Relaxed crystal structures

AgGaTeS (Cc), relaxed in HSE06:
{"group": "Cc", "cell": {"a": 8.604, "b": 8.62, "c": 6.916, "beta": 125.81}, "sites": [["Ag", "4a", 0, 0.1471, 0], ["Ga", "4a", 0.0377, 0.3901, 0.5003], ["Te", "4a", 0.1637, 0.1345, 0.7491], ["S", "4a", 0.1348, 0.3965, 0.2509]]}
